Relaxed structures: Fm-3m TbN(100) on P42/mnm SnO2(100)

4 cells of TbN(100) on 3 of SnO2(100), with [001] along [010]; the film is strained by −2.2% and −3.3% in the plane and +1.4% along its normal. The learned potential PET-MAD placed the film on the substrate, for up to three pairs of terminations. DFT then relaxed up to 6 Å on each side of the interface, with the rest of the substrate held and the rest of the film rigid, and the same atoms of each slab alone.

The interface (36 N, 48 O, 24 Sn and 36 Tb atoms), relaxed in r2SCAN+rVV10:
144
Lattice="0 4.7519 0 -9.6145 0 0 0 0 56" pbc="T T F"
O -6.41 1.725 7.495
O -3.206 1.725 7.495
O -0.001 1.725 7.495
Sn -8.013 2.321 8.529
Sn -4.808 2.321 8.529
Sn -1.603 2.321 8.529
O -6.41 3.425 9.389
O -3.205 3.425 9.389
O 0 3.425 9.389
O -8.013 0.973 10.046
O -4.809 0.973 10.046
O -1.604 0.973 10.046
Sn -6.411 0.005 10.931
Sn -3.206 0.005 10.931
Sn -0.001 0.005 10.931
O -8.013 3.822 11.839
O -4.809 3.822 11.839
O -1.604 3.822 11.839
O -6.41 1.451 12.39
O -3.205 1.451 12.39
O 0 1.451 12.39
Sn -8.012 2.376 13.303
Sn -4.807 2.376 13.303
Sn -1.602 2.376 13.303
O -6.41 3.3 14.227
O -3.205 3.3 14.227
O 0 3.3 14.227
O -8.012 0.923 14.755
O -4.807 0.923 14.755
O -1.602 0.923 14.755
Sn -6.41 0 15.679
Sn -3.205 0 15.679
Sn 0 0 15.679
O -8.012 3.828 16.602
O -4.807 3.828 16.602
O -1.602 3.828 16.602
O -6.41 1.452 17.131
O -3.205 1.452 17.131
O 0 1.452 17.131
Sn -8.012 2.376 18.055
Sn -4.807 2.376 18.055
Sn -1.602 2.376 18.055
O -6.41 3.3 18.979
O -3.205 3.3 18.979
O 0 3.3 18.979
O -8.012 0.923 19.507
O -4.807 0.923 19.507
O -1.602 0.923 19.507
Sn -6.41 0 20.431
Sn -3.205 0 20.431
Sn 0 0 20.431
O -4.807 3.834 21.345
O -8.009 3.831 21.372
O -1.605 3.831 21.372
O -9.613 1.431 21.917
O -6.425 1.455 21.887
O -3.189 1.454 21.888
Sn -8.014 2.37 22.819
Sn -4.807 2.389 22.761
Sn -1.599 2.37 22.819
O -6.392 3.317 23.746
O -3.221 3.317 23.745
O 0 3.331 23.725
O -4.807 0.982 24.211
O -8.037 1.032 24.406
O -1.577 1.031 24.406
Sn -6.411 0.024 25.15
Sn -3.203 0.024 25.15
Sn 0 4.593 25.277
O -7.908 3.902 26.231
O -1.707 3.903 26.231
O -4.807 4.524 26.401
Tb -7.243 3.288 28.502
Tb -2.374 3.288 28.502
Tb -4.808 0.873 28.615
Tb -0.001 0.907 28.733
N -7.205 0.934 28.763
N -2.412 0.934 28.763
N -4.809 3.201 28.838
N -0.002 3.265 28.825
Tb -7.192 0.909 31.11
N -4.808 0.887 31.148
Tb -2.425 0.909 31.11
N -0.001 0.904 31.09
Tb -4.808 3.274 31.122
Tb -0.001 3.283 31.141
N -7.217 3.289 31.191
N -2.4 3.289 31.191
N -7.212 0.908 33.628
Tb -4.809 0.908 33.628
N -2.405 0.908 33.628
Tb -0.001 0.908 33.628
Tb -7.212 3.284 33.628
N -4.809 3.284 33.628
Tb -2.405 3.284 33.628
N -0.001 3.284 33.628
Tb -7.212 0.908 36.121
N -4.809 0.908 36.121
Tb -2.405 0.908 36.121
N -0.001 0.908 36.121
N -7.212 3.284 36.121
Tb -4.809 3.284 36.121
N -2.405 3.284 36.121
Tb -0.001 3.284 36.121
N -7.212 0.908 38.614
Tb -4.809 0.908 38.614
N -2.405 0.908 38.614
Tb -0.001 0.908 38.614
Tb -7.212 3.284 38.614
N -4.809 3.284 38.614
Tb -2.405 3.284 38.614
N -0.001 3.284 38.614
Tb -7.212 0.908 41.107
N -4.809 0.908 41.107
Tb -2.405 0.908 41.107
N -0.001 0.908 41.107
N -7.212 3.284 41.107
Tb -4.809 3.284 41.107
N -2.405 3.284 41.107
Tb -0.001 3.284 41.107
N -7.212 0.908 43.6
Tb -4.809 0.908 43.6
N -2.405 0.908 43.6
Tb -0.001 0.908 43.6
Tb -7.212 3.284 43.6
N -4.809 3.284 43.6
Tb -2.405 3.284 43.6
N -0.001 3.284 43.6
Tb -7.21 0.906 46.073
N -4.811 0.908 46.087
Tb -2.403 0.906 46.073
N -0.004 0.908 46.087
Tb -9.613 3.282 46.073
N -7.215 3.284 46.087
Tb -4.806 3.282 46.073
N -2.407 3.284 46.087
N -7.214 0.905 48.44
N -2.406 0.905 48.44
N -4.81 3.281 48.44
N -0.003 3.281 48.44
Tb -4.809 0.904 48.491
Tb -0.002 0.904 48.491
Tb -7.213 3.28 48.491
Tb -2.405 3.28 48.491

The strained slab of Fm-3m TbN(100) alone (36 N and 36 Tb atoms), relaxed in r2SCAN+rVV10:
72
Lattice="0 4.7519 0 -9.6145 0 0 0 0 33.6" pbc="T T F"
Tb -4.809 0.981 6.892
Tb -0.002 0.981 6.892
Tb -7.213 3.357 6.892
Tb -2.406 3.357 6.892
N -7.214 0.981 6.961
N -2.406 0.981 6.961
N -4.81 3.357 6.961
N -0.003 3.357 6.961
Tb -7.213 0.981 9.324
N -4.81 0.981 9.297
Tb -2.406 0.981 9.324
N -0.002 0.981 9.297
N -7.213 3.357 9.297
Tb -4.809 3.357 9.324
N -2.406 3.357 9.297
Tb -0.002 3.357 9.324
N -7.213 0.981 11.813
Tb -4.809 0.981 11.813
N -2.406 0.981 11.813
Tb -0.002 0.981 11.813
Tb -7.213 3.357 11.813
N -4.809 3.357 11.813
Tb -2.406 3.357 11.813
N -0.002 3.357 11.813
Tb -7.213 0.981 14.306
N -4.809 0.981 14.306
Tb -2.406 0.981 14.306
N -0.002 0.981 14.306
N -7.213 3.357 14.306
Tb -4.809 3.357 14.306
N -2.406 3.357 14.306
Tb -0.002 3.357 14.306
N -7.213 0.981 16.799
Tb -4.809 0.981 16.799
N -2.406 0.981 16.799
Tb -0.002 0.981 16.799
Tb -7.213 3.357 16.799
N -4.809 3.357 16.799
Tb -2.406 3.357 16.799
N -0.002 3.357 16.799
Tb -7.213 0.981 19.292
N -4.809 0.981 19.292
Tb -2.406 0.981 19.292
N -0.002 0.981 19.292
N -7.213 3.357 19.292
Tb -4.809 3.357 19.292
N -2.406 3.357 19.292
Tb -0.002 3.357 19.292
N -7.213 0.981 21.785
Tb -4.809 0.981 21.785
N -2.406 0.981 21.785
Tb -0.002 0.981 21.785
Tb -7.213 3.357 21.785
N -4.809 3.357 21.785
Tb -2.406 3.357 21.785
N -0.002 3.357 21.785
Tb -7.211 0.98 24.258
N -4.812 0.982 24.271
Tb -2.403 0.98 24.258
N -0.005 0.982 24.271
N -7.215 3.358 24.271
Tb -4.807 3.356 24.258
N -2.408 3.358 24.271
Tb 0 3.356 24.258
N -7.214 0.979 26.624
N -2.407 0.979 26.624
N -4.811 3.355 26.624
N -0.004 3.355 26.624
Tb -4.81 0.978 26.675
Tb -0.003 0.978 26.675
Tb -7.213 3.354 26.675
Tb -2.406 3.354 26.675
